Relaxed crystal structures

BaBS3 (P21/c), relaxed in r2SCAN:
{"group": "P2_1/n", "cell": {"a": 5.255, "b": 6.882, "c": 15.845, "beta": 78.46}, "sites": [["Ba", "4e", 0.4422, 0.3683, 0.8325], ["B", "4e", 0.1753, 0.1238, 0.1112], ["S", "4e", 0.4538, 0.1434, 0.0208], ["S", "4e", 1.0592, -0.104, 0.1576], ["S", "4e", 0.0707, 0.3621, 0.1508]]}
